Relaxed structures: P42/mnm MoO2(101) on P63/mmc Os(0001)

1 cell of MoO2(101) on 4 of Os(0001), with [010] along [1-100]; the film is strained by −2.7% and −3.8% in the plane and +3.4% along its normal. The learned potential PET-MAD placed the film on the substrate, for up to three pairs of terminations. DFT then relaxed up to 6 Å on each side of the interface, with the rest of the substrate held and the rest of the film rigid, and the same atoms of each slab alone.

The interface (10 Mo, 20 O and 24 Os atoms), relaxed in r2SCAN+rVV10:
54
Lattice="0 4.7258 0 -5.4569 0 0 0 0 38.4" pbc="T T F"
Os -5.454 1.578 7.331
Os -2.725 1.578 7.331
Os -4.089 3.941 7.331
Os -1.361 3.941 7.331
Os -4.09 0.789 9.418
Os -1.361 0.789 9.418
Os -5.454 3.152 9.418
Os -2.725 3.152 9.418
Os -2.728 1.576 11.598
Os 0.001 1.576 11.598
Os -4.092 3.938 11.598
Os -1.364 3.938 11.598
Os -4.098 0.808 13.785
Os -1.373 0.802 13.779
Os -5.451 3.171 13.785
Os -2.717 3.167 13.775
Os -2.742 1.577 15.916
Os -0.018 1.584 15.927
Os -4.071 3.95 15.917
Os -1.346 3.965 15.93
Os -5.351 3.167 18.024
Os -2.679 3.172 18.025
Os -4.134 0.796 18.05
Os -1.361 0.79 18.059
O -5.049 2.892 20.021
O -2.328 3.372 20.041
Mo -3.393 1.792 20.331
Mo -0.674 4.456 20.312
O -4.566 0.468 21.292
O -1.817 1.055 21.288
O -3.517 2.799 22.361
O -0.782 3.433 22.373
Mo -1.819 2.003 23.103
Mo -4.55 4.235 23.105
O -3.015 0.579 23.727
O -0.288 0.931 23.731
O -2.281 2.955 24.773
O -5.009 3.279 24.774
Mo -0.738 1.937 25.384
Mo -3.468 4.3 25.382
O -1.856 0.511 26.207
O -4.584 0.998 26.214
O -0.703 2.894 27.148
O -3.43 3.341 27.145
Mo -4.551 2.005 28.007
Mo -1.824 4.228 28.005
O -0.343 0.661 28.622
O -3.071 0.847 28.619
O -4.884 3.052 29.714
O -2.157 3.184 29.709
Mo -3.45 1.785 30.24
Mo -0.722 4.446 30.241
O -4.669 0.683 31.072
O -1.939 0.832 31.07

The strained slab of P42/mnm MoO2(101) alone (10 Mo and 20 O atoms), relaxed in r2SCAN+rVV10:
30
Lattice="0 4.7258 0 -5.4569 0 0 0 0 25.6" pbc="T T F"
O -4.984 3.045 7.264
O -2.257 3.225 7.263
Mo -3.574 1.985 7.816
Mo -0.846 4.283 7.817
O -4.502 0.526 8.627
O -1.774 1.017 8.627
O -3.427 2.87 9.591
O -0.7 3.399 9.592
Mo -1.791 1.977 10.422
Mo -4.52 4.291 10.421
O -2.991 0.618 11.042
O -0.263 0.925 11.044
O -2.241 2.991 12.06
O -4.97 3.277 12.06
Mo -0.714 1.953 12.691
Mo -3.444 4.316 12.688
O -1.831 0.526 13.513
O -4.56 1.014 13.52
O -0.678 2.909 14.454
O -3.406 3.356 14.451
Mo -4.527 2.02 15.313
Mo -1.8 4.244 15.312
O -0.319 0.677 15.928
O -3.047 0.862 15.925
O -4.86 3.068 17.021
O -2.132 3.2 17.016
Mo -3.426 1.8 17.546
Mo -0.697 4.461 17.547
O -4.645 0.698 18.379
O -1.914 0.847 18.377
